Relaxed structures from a DFT study of the aqueous cleavage of the Zr-O bond of Zr(OH)2F-OZr(OH)3 (a cluster model of ZrO2) by HCl; 3 further explicit waters, its parts already together

They can include metastable forms and fragments. Learned potentials proposed many of the starting structures.

The reactants' complex (1 Cl, 1 F, 12 H, 9 O and 2 Zr atoms, singlet), relaxed in B3LYP-D4 in a continuum of water:
25
pbc="F F F"
O 1.019 -0.02 1.678
Zr -1.229 0.009 1.134
O -1.491 -0.062 3.092
O -0.84 -2.286 1.159
O -0.407 -0.221 -0.884
Zr 1.28 0.6 -1.875
O 0.104 2.423 -1.355
O 1.389 -1.079 -2.907
F 1.952 1.749 -3.348
Cl -0.735 -3.2 -1.803
O -3.079 -0.382 0.513
O 2.629 0.523 -0.411
O -1.143 2.038 0.842
H 1.699 0.185 0.981
H -1.033 -0.23 3.925
H -0.04 -2.572 1.629
H 0.515 3.298 -1.43
H 0.837 -1.871 -2.729
H 1.286 0.447 2.484
H -3.424 -0.544 -0.375
H -0.634 -1.108 -1.255
H -0.791 -2.707 0.26
H 3.436 -0.014 -0.412
H -0.888 2.642 1.554
H -0.41 2.38 -0.468

The products' complex (1 Cl, 1 F, 12 H, 9 O and 2 Zr atoms, singlet), relaxed in B3LYP-D4 in a continuum of water:
25
pbc="F F F"
O 2.074 -2.667 2.192
Zr 1.834 -1.007 1.09
O 1.456 -1.242 -0.913
O 3.702 -0.468 0.894
O -0.361 -1.596 1.268
Zr -1.978 1.39 -0.991
O -0.024 2.019 -0.08
O -0.703 -0.227 -1.864
F -3.015 2.816 -0.079
Cl -1.139 3.039 -2.76
O 1.108 0.734 1.876
O -3.418 0.683 -2.13
O -2.123 0.194 0.672
H 2.951 -3.053 2.332
H 2.192 -1.159 -1.537
H 4.618 -0.232 0.722
H 0.657 2.514 -0.559
H -1.11 -0.892 -2.439
H 0.162 -0.622 -1.491
H 0.508 0.731 2.638
H -0.652 -2.457 0.932
H 0.415 1.546 0.703
H -3.619 0.32 -3.001
H -1.075 -0.914 1.019
H -2.463 0.55 1.506

An intermediate (1 Cl, 1 F, 12 H, 9 O and 2 Zr atoms, singlet), relaxed in B3LYP-D4 in a continuum of water:
25
pbc="F F F"
O 2.937 -2.055 1.311
Zr 1.288 -0.973 0.963
O 2.611 0.192 -0.513
O 0.952 0.805 1.901
O 0.055 -1.004 -0.587
Zr -1.735 -0.286 -0.984
O -2.342 -1.454 0.911
O -1.268 1.387 0.545
F -2.449 -1.777 -2.079
Cl -4.086 0.716 -0.67
O -0.077 -1.988 2.104
O -1.204 0.972 -2.466
O 1.289 1.962 -1.967
H 3.464 -2.586 0.697
H 3.448 0.581 -0.217
H 1.618 1.508 1.924
H -3.048 -1.145 1.499
H 2.144 0.88 -1.079
H -0.455 1.283 1.125
H 0.032 -2.389 2.978
H -1.983 1.723 1.107
H -1.552 -1.708 1.487
H -1.737 1.596 -2.98
H 1.711 2.145 -2.82
H 0.385 1.615 -2.19

An intermediate (1 Cl, 1 F, 12 H, 9 O and 2 Zr atoms, singlet), relaxed in B3LYP-D4 in a continuum of water:
25
pbc="F F F"
O 1.253 -0.386 1.551
Zr -0.997 -0.185 1.457
O -0.828 0.155 3.417
O -0.696 -2.486 1.83
O -0.498 -0.695 -0.604
Zr 0.796 0.024 -2.217
O 0.182 2.047 -1.381
O 1.791 1.042 -3.578
F 1.153 -1.812 -2.895
Cl -1.417 0.093 -3.547
O -2.908 -0.716 1.317
O 2.256 -0.011 -0.769
O -1.088 1.764 0.848
H 1.741 -0.22 0.669
H -0.101 0.275 4.041
H -1.301 -3.095 1.375
H -0.345 2.02 -0.513
H 1.977 1.877 -4.024
H 1.717 0.102 2.247
H -3.403 -1.543 1.383
H -1.241 -1.196 -0.976
H 0.198 -2.835 1.679
H 3.029 0.571 -0.82
H -1.034 2.506 1.467
H -0.236 2.704 -1.958

A reactant or product on its own (1 Cl, 1 F, 2 H, 2 O and 1 Zr atoms, singlet), relaxed in B3LYP-D4 in a continuum of water:
7
pbc="F F F"
O -0.089 -1.699 0.182
Zr -0.139 0.22 0.475
O 0.964 1.187 -0.798
F 0.441 0.614 2.298
Cl -2.442 0.933 0.154
H 0.001 -2.246 -0.613
H 1.264 0.99 -1.698
